Relaxed structures from a DFT study of adsorbed atomic O on the (0001) surface of Ru (P63/mmc); unreconstructed, on the vicinal (01-19) surface with terraces 10.5 Å wide on average, between A and B steps in turn, one O per 8.1 Å of step

They can include metastable forms, forms that only their symmetry keeps from distorting, and reference structures, such as a clean host or a free molecule. Many lattices were held, and may come from another functional.

A slab (1 O and 138 Ru atoms), relaxed in PBEsol with the first 69 atoms held:
139
Lattice="8.0601 0 0 4.0301 21.3647 0 0 0 24.2" pbc="T T F"
Ru 2.687 12.112 5.488
Ru 5.373 12.112 5.488
Ru 8.06 12.112 5.488
Ru 1.343 1.81 5.565
Ru 4.03 1.81 5.565
Ru 6.717 1.81 5.565
Ru 4.03 14.392 5.949
Ru 6.717 14.392 5.949
Ru 9.403 14.392 5.949
Ru 2.687 4.09 6.026
Ru 5.373 4.09 6.026
Ru 8.06 4.09 6.026
Ru 5.373 16.673 6.41
Ru 8.06 16.673 6.41
Ru 10.747 16.673 6.41
Ru 1.343 6.371 6.487
Ru 4.03 6.371 6.487
Ru 6.717 6.371 6.487
Ru 2.687 8.651 6.949
Ru 5.373 8.651 6.949
Ru 8.06 8.651 6.949
Ru 4.03 18.954 6.872
Ru 6.717 18.954 6.872
Ru 9.403 18.954 6.872
Ru 5.373 21.234 7.333
Ru 8.06 21.234 7.333
Ru 10.747 21.234 7.333
Ru 4.03 10.932 7.41
Ru 6.717 10.932 7.41
Ru 9.403 10.932 7.41
Ru 2.687 2.15 7.794
Ru 5.373 2.15 7.794
Ru 8.06 2.15 7.794
Ru 2.687 13.213 7.871
Ru 5.373 13.213 7.871
Ru 8.06 13.213 7.871
Ru 1.343 4.431 8.255
Ru 4.03 4.431 8.255
Ru 6.717 4.431 8.255
Ru 4.03 15.493 8.332
Ru 6.717 15.493 8.332
Ru 9.403 15.493 8.332
Ru 2.687 6.711 8.717
Ru 5.373 6.711 8.717
Ru 8.06 6.711 8.717
Ru 5.373 17.774 8.793
Ru 8.06 17.774 8.793
Ru 10.747 17.774 8.793
Ru 4.03 8.992 9.178
Ru 6.717 8.992 9.178
Ru 9.403 8.992 9.178
Ru 4.03 20.054 9.255
Ru 6.717 20.054 9.255
Ru 9.403 20.054 9.255
Ru 2.687 11.272 9.639
Ru 5.373 11.272 9.639
Ru 8.06 11.272 9.639
Ru 1.343 0.97 9.716
Ru 4.03 0.97 9.716
Ru 6.717 0.97 9.716
Ru 4.03 13.553 10.1
Ru 6.717 13.553 10.1
Ru 9.403 13.553 10.1
Ru 2.687 3.251 10.177
Ru 5.373 3.251 10.177
Ru 8.06 3.251 10.177
Ru 5.373 15.834 10.562
Ru 8.06 15.834 10.562
Ru 10.747 15.834 10.562
Ru 1.344 5.531 10.637
Ru 4.03 5.532 10.636
Ru 6.716 5.531 10.637
Ru 4.03 18.116 11.007
Ru 6.717 18.12 11.009
Ru 9.404 18.12 11.009
Ru 2.686 7.82 11.092
Ru 5.374 7.82 11.092
Ru 8.06 7.823 11.093
Ru 5.374 20.41 11.503
Ru 8.06 20.428 11.474
Ru 10.747 20.41 11.503
Ru 4.03 10.114 11.56
Ru 6.717 10.115 11.558
Ru 9.403 10.115 11.558
Ru 2.686 1.316 11.966
Ru 5.374 1.316 11.966
Ru 8.06 1.316 11.976
Ru 2.689 12.38 12.037
Ru 5.371 12.38 12.037
Ru 8.06 12.378 12.035
Ru 1.341 3.588 12.426
Ru 4.03 3.585 12.425
Ru 6.719 3.588 12.426
Ru 4.03 14.652 12.511
Ru 6.721 14.655 12.513
Ru 9.399 14.655 12.513
Ru 2.686 5.865 12.875
Ru 5.374 5.865 12.875
Ru 8.06 5.867 12.875
Ru 5.38 16.931 12.948
Ru 10.74 16.931 12.948
Ru 8.06 16.92 12.964
Ru 4.03 8.139 13.319
Ru 6.717 8.142 13.321
Ru 9.403 8.142 13.321
Ru 4.03 19.206 13.393
Ru 6.726 19.227 13.379
Ru 9.394 19.227 13.379
Ru 2.688 10.462 13.822
Ru 5.372 10.462 13.822
Ru 8.06 10.468 13.826
Ru 1.353 0.148 13.863
Ru 6.707 0.148 13.863
Ru 4.03 0.155 13.869
Ru 4.03 12.747 14.206
Ru 6.724 12.733 14.204
Ru 9.397 12.733 14.204
Ru 2.685 2.432 14.27
Ru 5.375 2.432 14.27
Ru 8.06 2.434 14.277
Ru 5.373 15.002 14.645
Ru 8.06 14.971 14.65
Ru 10.747 15.002 14.645
Ru 1.342 4.692 14.726
Ru 4.03 4.694 14.724
Ru 6.718 4.692 14.726
Ru 4.03 17.233 15.072
Ru 6.716 17.352 15.103
Ru 9.404 17.352 15.103
Ru 2.688 7.01 15.162
Ru 5.373 7.01 15.162
Ru 8.06 7.013 15.162
Ru 8.06 19.493 15.488
Ru 4.03 9.167 15.581
Ru 6.717 9.168 15.585
Ru 9.403 9.168 15.585
Ru 5.338 19.465 15.597
Ru 10.782 19.465 15.597
O 4.03 19.826 16.924

A slab (1 O and 138 Ru atoms), relaxed in PBEsol with the first 69 atoms held:
139
Lattice="8.0601 0 0 4.0301 21.3647 0 0 0 24.2" pbc="T T F"
Ru 2.687 12.112 5.488
Ru 5.373 12.112 5.488
Ru 8.06 12.112 5.488
Ru 1.343 1.81 5.565
Ru 4.03 1.81 5.565
Ru 6.717 1.81 5.565
Ru 4.03 14.392 5.949
Ru 6.717 14.392 5.949
Ru 9.403 14.392 5.949
Ru 2.687 4.09 6.026
Ru 5.373 4.09 6.026
Ru 8.06 4.09 6.026
Ru 5.373 16.673 6.41
Ru 8.06 16.673 6.41
Ru 10.747 16.673 6.41
Ru 1.343 6.371 6.487
Ru 4.03 6.371 6.487
Ru 6.717 6.371 6.487
Ru 2.687 8.651 6.949
Ru 5.373 8.651 6.949
Ru 8.06 8.651 6.949
Ru 4.03 18.954 6.872
Ru 6.717 18.954 6.872
Ru 9.403 18.954 6.872
Ru 5.373 21.234 7.333
Ru 8.06 21.234 7.333
Ru 10.747 21.234 7.333
Ru 4.03 10.932 7.41
Ru 6.717 10.932 7.41
Ru 9.403 10.932 7.41
Ru 2.687 2.15 7.794
Ru 5.373 2.15 7.794
Ru 8.06 2.15 7.794
Ru 2.687 13.213 7.871
Ru 5.373 13.213 7.871
Ru 8.06 13.213 7.871
Ru 1.343 4.431 8.255
Ru 4.03 4.431 8.255
Ru 6.717 4.431 8.255
Ru 4.03 15.493 8.332
Ru 6.717 15.493 8.332
Ru 9.403 15.493 8.332
Ru 2.687 6.711 8.717
Ru 5.373 6.711 8.717
Ru 8.06 6.711 8.717
Ru 5.373 17.774 8.793
Ru 8.06 17.774 8.793
Ru 10.747 17.774 8.793
Ru 4.03 8.992 9.178
Ru 6.717 8.992 9.178
Ru 9.403 8.992 9.178
Ru 4.03 20.054 9.255
Ru 6.717 20.054 9.255
Ru 9.403 20.054 9.255
Ru 2.687 11.272 9.639
Ru 5.373 11.272 9.639
Ru 8.06 11.272 9.639
Ru 1.343 0.97 9.716
Ru 4.03 0.97 9.716
Ru 6.717 0.97 9.716
Ru 4.03 13.553 10.1
Ru 6.717 13.553 10.1
Ru 9.403 13.553 10.1
Ru 2.687 3.251 10.177
Ru 5.373 3.251 10.177
Ru 8.06 3.251 10.177
Ru 5.373 15.834 10.562
Ru 8.06 15.834 10.562
Ru 10.747 15.834 10.562
Ru 1.343 5.531 10.636
Ru 4.028 5.527 10.635
Ru 6.719 5.527 10.635
Ru 4.03 18.12 11.009
Ru 6.717 18.12 11.009
Ru 9.403 18.12 11.01
Ru 2.69 7.822 11.082
Ru 5.373 7.82 11.091
Ru 8.056 7.822 11.082
Ru 5.373 20.413 11.495
Ru 8.058 20.415 11.494
Ru 10.749 20.415 11.494
Ru 4.036 10.116 11.56
Ru 6.711 10.116 11.56
Ru 9.403 10.114 11.574
Ru 2.684 1.312 11.965
Ru 5.373 1.315 11.965
Ru 8.063 1.312 11.965
Ru 2.686 12.376 12.045
Ru 5.373 12.376 12.046
Ru 8.061 12.376 12.045
Ru 1.343 3.587 12.429
Ru 4.027 3.585 12.427
Ru 6.719 3.585 12.427
Ru 9.403 14.649 12.515
Ru 4.031 14.653 12.512
Ru 6.715 14.653 12.512
Ru 2.691 5.874 12.883
Ru 5.373 5.858 12.871
Ru 8.056 5.874 12.883
Ru 5.373 16.926 12.941
Ru 8.061 16.926 12.943
Ru 10.746 16.926 12.943
Ru 4.021 8.137 13.303
Ru 6.726 8.137 13.303
Ru 9.403 8.143 13.267
Ru 4.03 19.212 13.395
Ru 6.717 19.212 13.395
Ru 9.403 19.211 13.393
Ru 2.675 10.447 13.832
Ru 8.072 10.447 13.832
Ru 5.373 10.469 13.833
Ru 1.343 0.159 13.882
Ru 4.029 0.164 13.882
Ru 6.718 0.164 13.882
Ru 4.031 12.746 14.211
Ru 6.716 12.746 14.211
Ru 9.403 12.744 14.207
Ru 2.689 2.427 14.271
Ru 5.373 2.425 14.27
Ru 8.058 2.427 14.271
Ru 5.373 14.993 14.647
Ru 8.058 14.995 14.649
Ru 10.749 14.995 14.649
Ru 1.343 4.708 14.726
Ru 4.026 4.695 14.723
Ru 6.72 4.695 14.723
Ru 5.373 7.002 15.146
Ru 4.031 17.31 15.097
Ru 6.716 17.31 15.097
Ru 9.403 17.307 15.098
Ru 2.681 7.021 15.159
Ru 8.066 7.021 15.159
Ru 5.373 19.464 15.498
Ru 8.061 19.465 15.495
Ru 10.746 19.465 15.495
Ru 4.077 9.157 15.57
Ru 6.67 9.157 15.57
Ru 9.403 9.259 15.739
O 9.403 9.784 17.352

A slab (1 O and 138 Ru atoms), relaxed in PBEsol with the first 69 atoms held:
139
Lattice="8.0601 0 0 4.0301 21.3647 0 0 0 24.2" pbc="T T F"
Ru 2.687 12.112 5.488
Ru 5.373 12.112 5.488
Ru 8.06 12.112 5.488
Ru 1.343 1.81 5.565
Ru 4.03 1.81 5.565
Ru 6.717 1.81 5.565
Ru 4.03 14.392 5.949
Ru 6.717 14.392 5.949
Ru 9.403 14.392 5.949
Ru 2.687 4.09 6.026
Ru 5.373 4.09 6.026
Ru 8.06 4.09 6.026
Ru 5.373 16.673 6.41
Ru 8.06 16.673 6.41
Ru 10.747 16.673 6.41
Ru 1.343 6.371 6.487
Ru 4.03 6.371 6.487
Ru 6.717 6.371 6.487
Ru 2.687 8.651 6.949
Ru 5.373 8.651 6.949
Ru 8.06 8.651 6.949
Ru 4.03 18.954 6.872
Ru 6.717 18.954 6.872
Ru 9.403 18.954 6.872
Ru 5.373 21.234 7.333
Ru 8.06 21.234 7.333
Ru 10.747 21.234 7.333
Ru 4.03 10.932 7.41
Ru 6.717 10.932 7.41
Ru 9.403 10.932 7.41
Ru 2.687 2.15 7.794
Ru 5.373 2.15 7.794
Ru 8.06 2.15 7.794
Ru 2.687 13.213 7.871
Ru 5.373 13.213 7.871
Ru 8.06 13.213 7.871
Ru 1.343 4.431 8.255
Ru 4.03 4.431 8.255
Ru 6.717 4.431 8.255
Ru 4.03 15.493 8.332
Ru 6.717 15.493 8.332
Ru 9.403 15.493 8.332
Ru 2.687 6.711 8.717
Ru 5.373 6.711 8.717
Ru 8.06 6.711 8.717
Ru 5.373 17.774 8.793
Ru 8.06 17.774 8.793
Ru 10.747 17.774 8.793
Ru 4.03 8.992 9.178
Ru 6.717 8.992 9.178
Ru 9.403 8.992 9.178
Ru 4.03 20.054 9.255
Ru 6.717 20.054 9.255
Ru 9.403 20.054 9.255
Ru 2.687 11.272 9.639
Ru 5.373 11.272 9.639
Ru 8.06 11.272 9.639
Ru 1.343 0.97 9.716
Ru 4.03 0.97 9.716
Ru 6.717 0.97 9.716
Ru 4.03 13.553 10.1
Ru 6.717 13.553 10.1
Ru 9.403 13.553 10.1
Ru 2.687 3.251 10.177
Ru 5.373 3.251 10.177
Ru 8.06 3.251 10.177
Ru 5.373 15.834 10.562
Ru 8.06 15.834 10.562
Ru 10.747 15.834 10.562
Ru 1.344 5.532 10.637
Ru 4.029 5.532 10.637
Ru 6.717 5.531 10.638
Ru 4.027 18.119 11.013
Ru 6.717 18.12 11.011
Ru 9.407 18.119 11.013
Ru 2.687 7.819 11.093
Ru 5.373 7.822 11.092
Ru 8.06 7.822 11.092
Ru 5.374 20.422 11.485
Ru 8.06 20.422 11.485
Ru 10.747 20.407 11.507
Ru 4.029 10.115 11.559
Ru 6.717 10.114 11.557
Ru 9.405 10.115 11.559
Ru 2.687 1.307 11.974
Ru 5.373 1.316 11.972
Ru 8.061 1.316 11.972
Ru 2.687 12.379 12.035
Ru 5.372 12.379 12.034
Ru 8.062 12.379 12.034
Ru 1.341 3.587 12.425
Ru 4.032 3.587 12.425
Ru 6.717 3.589 12.428
Ru 4.031 14.652 12.511
Ru 6.717 14.658 12.507
Ru 9.403 14.652 12.511
Ru 2.687 5.867 12.875
Ru 5.374 5.866 12.876
Ru 8.06 5.866 12.876
Ru 5.369 16.924 12.948
Ru 8.065 16.924 12.948
Ru 10.747 16.933 12.942
Ru 4.03 8.14 13.32
Ru 6.717 8.143 13.32
Ru 9.403 8.14 13.32
Ru 4.028 19.217 13.401
Ru 6.717 19.221 13.388
Ru 9.406 19.217 13.401
Ru 2.687 10.464 13.822
Ru 5.373 10.464 13.823
Ru 8.061 10.464 13.823
Ru 6.717 0.137 13.861
Ru 1.344 0.161 13.876
Ru 4.029 0.161 13.876
Ru 4.029 12.74 14.203
Ru 6.717 12.74 14.2
Ru 9.404 12.74 14.203
Ru 2.687 2.432 14.27
Ru 5.368 2.436 14.273
Ru 8.066 2.436 14.273
Ru 5.375 14.983 14.643
Ru 8.059 14.983 14.643
Ru 10.747 15.002 14.65
Ru 1.341 4.694 14.725
Ru 4.032 4.694 14.725
Ru 6.717 4.693 14.73
Ru 4.035 17.299 15.096
Ru 6.717 17.312 15.087
Ru 9.399 17.299 15.096
Ru 2.687 7.013 15.163
Ru 5.373 7.012 15.161
Ru 8.061 7.012 15.161
Ru 5.421 19.47 15.503
Ru 8.012 19.47 15.503
Ru 4.031 9.169 15.583
Ru 6.717 9.169 15.583
Ru 9.403 9.169 15.583
Ru 10.747 19.461 15.63
O 10.747 20.102 17.208

A slab (1 O and 138 Ru atoms), relaxed in PBEsol with the first 69 atoms held:
139
Lattice="8.0601 0 0 4.0301 21.3647 0 0 0 24.2" pbc="T T F"
Ru 2.687 12.112 5.488
Ru 5.373 12.112 5.488
Ru 8.06 12.112 5.488
Ru 1.343 1.81 5.565
Ru 4.03 1.81 5.565
Ru 6.717 1.81 5.565
Ru 4.03 14.392 5.949
Ru 6.717 14.392 5.949
Ru 9.403 14.392 5.949
Ru 2.687 4.09 6.026
Ru 5.373 4.09 6.026
Ru 8.06 4.09 6.026
Ru 5.373 16.673 6.41
Ru 8.06 16.673 6.41
Ru 10.747 16.673 6.41
Ru 1.343 6.371 6.487
Ru 4.03 6.371 6.487
Ru 6.717 6.371 6.487
Ru 2.687 8.651 6.949
Ru 5.373 8.651 6.949
Ru 8.06 8.651 6.949
Ru 4.03 18.954 6.872
Ru 6.717 18.954 6.872
Ru 9.403 18.954 6.872
Ru 5.373 21.234 7.333
Ru 8.06 21.234 7.333
Ru 10.747 21.234 7.333
Ru 4.03 10.932 7.41
Ru 6.717 10.932 7.41
Ru 9.403 10.932 7.41
Ru 2.687 2.15 7.794
Ru 5.373 2.15 7.794
Ru 8.06 2.15 7.794
Ru 2.687 13.213 7.871
Ru 5.373 13.213 7.871
Ru 8.06 13.213 7.871
Ru 1.343 4.431 8.255
Ru 4.03 4.431 8.255
Ru 6.717 4.431 8.255
Ru 4.03 15.493 8.332
Ru 6.717 15.493 8.332
Ru 9.403 15.493 8.332
Ru 2.687 6.711 8.717
Ru 5.373 6.711 8.717
Ru 8.06 6.711 8.717
Ru 5.373 17.774 8.793
Ru 8.06 17.774 8.793
Ru 10.747 17.774 8.793
Ru 4.03 8.992 9.178
Ru 6.717 8.992 9.178
Ru 9.403 8.992 9.178
Ru 4.03 20.054 9.255
Ru 6.717 20.054 9.255
Ru 9.403 20.054 9.255
Ru 2.687 11.272 9.639
Ru 5.373 11.272 9.639
Ru 8.06 11.272 9.639
Ru 1.343 0.97 9.716
Ru 4.03 0.97 9.716
Ru 6.717 0.97 9.716
Ru 4.03 13.553 10.1
Ru 6.717 13.553 10.1
Ru 9.403 13.553 10.1
Ru 2.687 3.251 10.177
Ru 5.373 3.251 10.177
Ru 8.06 3.251 10.177
Ru 5.373 15.834 10.562
Ru 8.06 15.834 10.562
Ru 10.747 15.834 10.562
Ru 1.344 5.532 10.633
Ru 4.029 5.532 10.633
Ru 6.717 5.533 10.643
Ru 4.029 18.118 11.008
Ru 6.717 18.119 11.009
Ru 9.404 18.118 11.008
Ru 2.687 7.821 11.094
Ru 5.375 7.825 11.085
Ru 8.058 7.825 11.085
Ru 5.374 20.411 11.493
Ru 8.059 20.411 11.493
Ru 10.747 20.414 11.493
Ru 4.028 10.109 11.557
Ru 6.717 10.116 11.552
Ru 9.405 10.109 11.557
Ru 2.687 1.3 11.963
Ru 5.376 1.307 11.971
Ru 8.057 1.307 11.971
Ru 2.687 12.381 12.035
Ru 5.371 12.38 12.033
Ru 8.062 12.38 12.033
Ru 1.339 3.594 12.446
Ru 4.034 3.594 12.446
Ru 6.717 3.588 12.42
Ru 4.031 14.651 12.513
Ru 6.717 14.651 12.512
Ru 9.403 14.651 12.513
Ru 2.687 5.874 12.822
Ru 5.363 5.854 12.889
Ru 8.071 5.854 12.889
Ru 5.373 16.922 12.941
Ru 8.06 16.922 12.941
Ru 10.747 16.921 12.943
Ru 4.019 8.133 13.333
Ru 9.414 8.133 13.333
Ru 6.717 8.155 13.316
Ru 4.027 19.203 13.394
Ru 6.717 19.208 13.395
Ru 9.407 19.203 13.394
Ru 2.687 10.468 13.817
Ru 5.373 10.467 13.811
Ru 8.06 10.467 13.811
Ru 6.717 0.127 13.871
Ru 1.336 0.159 13.887
Ru 4.037 0.159 13.887
Ru 2.687 2.351 14.249
Ru 4.031 12.737 14.204
Ru 6.717 12.729 14.201
Ru 9.403 12.737 14.204
Ru 5.363 2.435 14.278
Ru 8.07 2.435 14.278
Ru 5.375 14.991 14.648
Ru 8.059 14.991 14.648
Ru 6.717 4.694 14.734
Ru 10.747 14.989 14.65
Ru 1.276 4.647 14.774
Ru 4.098 4.647 14.774
Ru 4.033 17.296 15.096
Ru 6.717 17.305 15.096
Ru 9.401 17.296 15.096
Ru 5.416 7.045 15.156
Ru 8.018 7.045 15.156
Ru 2.687 7.076 15.244
Ru 10.747 19.449 15.501
Ru 5.371 19.459 15.495
Ru 8.062 19.459 15.495
Ru 4.032 9.184 15.585
Ru 6.717 9.2 15.58
Ru 9.401 9.184 15.585
O 2.687 5.246 16.028
